Relaxed surfaces of IrRh5Co6Ta4 (I-4m2)

Miller indices refer to the conventional cell with roughly a = 7.5 Å, c = 7.5 Å. A slab's termination, or an adsorbate's site, needn't be the most stable one. Unless it was free, the lattice is the bulk crystal's, which may come from another functional.

A (111) slab (30 Co, 5 Ir, 25 Rh and 20 Ta atoms, net moment 40.3 μB), relaxed in r2SCAN:
80
Lattice="10.7239 0 0 5.3619 9.1988 0 0 0 23.7374" pbc="T T F"
Rh 6.663 3.726 7.486
Rh 9.41 3.696 7.485
Rh 5.313 6.036 7.496
Ir 10.748 6.012 7.518
Rh 6.725 8.377 7.473
Rh 9.401 8.388 7.468
Co 8.03 1.351 7.574
Ta 10.785 1.47 7.628
Co 2.673 1.58 7.629
Co 3.893 3.692 7.622
Co 12.146 3.703 7.56
Ta 8.047 6.034 7.645
Ta 13.396 5.992 7.644
Co 12.085 8.362 7.567
Co 14.702 8.382 7.579
Ta 5.283 1.488 7.652
Ta 5.389 4.504 9.618
Ta 10.702 4.497 9.627
Ta 8.054 9.077 9.603
Co 1.372 2.214 9.655
Co 4.007 2.217 9.672
Rh 6.713 2.186 9.681
Rh 9.384 2.198 9.702
Co 2.678 4.449 9.655
Co 8.049 4.544 9.675
Rh 4.015 6.775 9.714
Co 6.731 6.785 9.662
Co 9.369 6.787 9.661
Rh 12.077 6.796 9.713
Ir 5.362 9.092 9.681
Rh 10.725 9.096 9.69
Ta 13.407 9.083 9.771
Co 6.726 5.256 11.813
Co 9.37 5.265 11.82
Co 8.044 7.505 11.794
Rh 1.351 0.645 11.863
Rh 4.017 0.648 11.859
Co 6.726 0.64 11.924
Co 9.37 0.631 11.918
Ta 2.684 2.948 11.869
Ir 5.376 2.948 11.869
Ta 8.051 2.948 11.869
Rh 10.737 2.948 11.869
Rh 4.017 5.248 11.878
Rh 12.075 5.251 11.874
Ta 5.366 7.539 11.868
Ta 10.728 7.555 11.87
Co 13.406 7.59 11.943
Rh 9.384 3.698 14.036
Rh 5.363 5.999 14.047
Ta 8.045 6.011 13.967
Rh 6.715 8.299 14.025
Rh 9.377 8.319 14.024
Co 2.678 1.446 14.082
Ta 5.389 1.392 14.119
Co 8.049 1.352 14.063
Ta 10.702 1.399 14.11
Co 4.007 3.679 14.065
Rh 6.713 3.71 14.056
Co 12.096 3.681 14.082
Ir 10.724 6.002 14.056
Ta 13.416 6.018 14.134
Co 12.093 8.309 14.076
Co 14.731 8.308 14.076
Co 3.893 2.204 16.116
Co 2.673 4.315 16.108
Ta 5.283 4.408 16.086
Ta 10.785 4.426 16.109
Ta 8.034 9.102 16.094
Ta 13.409 9.06 16.093
Co 1.422 2.193 16.177
Co 8.03 4.545 16.164
Co 6.723 6.732 16.17
Co 9.34 6.713 16.159
Ir 5.386 9.083 16.219
Rh 10.675 9.059 16.241
Rh 6.663 2.169 16.251
Rh 9.41 2.199 16.252
Rh 4.039 6.707 16.269
Rh 12.087 6.718 16.264

A (101) slab (12 Co, 2 Ir, 10 Rh and 8 Ta atoms, net moment 15.1 μB), relaxed in r2SCAN with the first 16 atoms held:
32
Lattice="6.5359 0 0 2.137 6.1766 0 0 0 24.2319" pbc="T T F"
Co 4.522 3.221 10.049
Ir 0.125 0.089 10.124
Rh 2.304 1.641 10.13
Co 6.611 4.709 10.097
Rh 4.482 0.881 11.459
Ta 6.661 2.42 11.457
Rh 2.298 3.948 11.459
Ta 4.465 5.504 11.457
Co 0.179 0.128 12.808
Rh 4.488 3.196 12.773
Rh 6.661 4.744 12.786
Co 2.264 1.612 12.862
Ta 4.524 0.891 14.115
Co 6.71 2.408 14.12
Ta 2.321 3.984 14.115
Co 4.47 5.554 14.12
Rh 0.053 0.038 7.469
Rh 2.357 1.679 7.473
Co 4.575 3.258 7.757
Co 6.499 4.628 7.797
Co 6.695 2.341 8.735
Co 4.401 5.561 8.735
Ta 4.477 0.865 8.759
Ta 2.281 3.948 8.759
Co 0.2 0.143 15.435
Co 2.311 1.646 15.449
Ir 4.51 3.212 15.494
Rh 6.678 4.756 15.493
Ta 6.746 2.37 16.514
Ta 4.445 5.6 16.514
Rh 4.522 0.891 16.719
Rh 2.32 3.982 16.719

A (110) slab (12 Co, 2 Ir, 10 Rh and 8 Ta atoms, net moment 15.1 μB), relaxed in r2SCAN with the first 16 atoms held:
32
Lattice="6.5359 0 0 -2.2619 6.132 0 0 0 24.2739" pbc="T T F"
Ta 0 0 10.135
Co 4.397 1.62 10.131
Ta 2.137 3.066 10.127
Co -0.123 4.512 10.131
Co -0.049 2.317 11.446
Co 4.323 3.815 11.446
Rh 2.173 0.757 11.462
Rh 2.101 5.375 11.462
Rh 0 0 12.812
Ta 4.34 1.531 12.812
Ir 2.137 3.066 12.812
Ta -0.066 4.601 12.812
Co 2.191 0.756 14.178
Rh -0.042 2.301 14.162
Rh 4.316 3.831 14.162
Co 2.083 5.376 14.178
Rh 2.137 3.066 7.514
Ir 0 0 7.568
Ta 4.39 1.602 7.708
Ta -0.116 4.53 7.708
Rh 2.192 0.765 8.753
Co -0.053 2.315 8.77
Co 4.327 3.817 8.77
Rh 2.082 5.367 8.753
Ta 0 0 15.513
Co 4.375 1.584 15.545
Ta 2.137 3.066 15.518
Co -0.101 4.548 15.545
Co 2.297 0.675 16.502
Co 1.977 5.457 16.502
Rh 0.033 2.253 16.814
Rh 4.241 3.879 16.814

A (211) slab (24 Co, 4 Ir, 20 Rh and 16 Ta atoms, net moment 30.3 μB), relaxed in r2SCAN with the first 24 atoms held:
64
Lattice="6.5359 0 0 -0.1249 10.6467 0 0 0 26.5189" pbc="T T F"
Rh 0.036 2.726 11.337
Ir 0 5.401 11.341
Co 0.002 0.002 11.385
Co -0.054 8.085 11.357
Rh 2.226 1.418 12.1
Ta 2.203 4.074 12.114
Rh 2.179 6.742 12.122
Ta 2.137 9.398 12.109
Co 4.397 8.151 12.841
Co 4.448 0.062 12.872
Rh 4.399 2.752 12.885
Rh 4.357 5.42 12.892
Co -0.049 9.415 13.626
Ta 0.059 1.43 13.656
Co 0.054 4.093 13.684
Ta 0 6.753 13.661
Ir 2.262 0.103 14.429
Co 2.208 2.787 14.445
Rh 2.173 8.075 14.426
Co 2.139 5.351 14.473
Rh 4.441 1.444 15.21
Ta 4.399 4.1 15.198
Rh 4.363 6.767 15.188
Ta 4.34 9.424 15.202
Co 2.268 9.38 7.597
Ta 2.306 1.504 7.709
Ta 2.255 6.559 7.735
Co 2.482 4.039 7.853
Rh 4.346 7.994 8.224
Ir 4.427 0.116 8.288
Co 4.416 2.732 8.353
Co 4.379 5.352 8.392
Rh 0.073 1.459 8.9
Rh 0.014 6.676 8.902
Ta 0.054 4.062 9.034
Ta -0.091 9.379 9.119
Rh 2.181 0.08 9.8
Co 2.241 2.749 9.825
Co 2.196 5.388 9.839
Rh 2.127 8.056 9.783
Co 4.364 4.073 10.51
Ta 4.351 6.755 10.545
Co 4.315 9.387 10.545
Ta 4.404 1.393 10.565
Co 0.106 2.842 15.945
Rh 0.075 0.109 15.994
Co 0.057 5.406 15.958
Rh 0.001 8.101 15.981
Co 2.239 4.117 16.719
Co 2.175 9.443 16.731
Ta 2.224 1.5 16.771
Ta 2.169 6.736 16.773
Rh 4.473 2.76 17.525
Ir 4.458 5.446 17.505
Co 4.372 8.131 17.517
Co 4.27 10.637 17.593
Ta 0.175 4.121 18.127
Ta 0.074 9.433 18.184
Rh 0.092 1.394 18.306
Rh 0.058 6.843 18.326
Co 2.43 8.265 18.814
Co 2.391 0.095 18.897
Rh 2.218 2.807 18.995
Rh 2.24 5.473 18.989
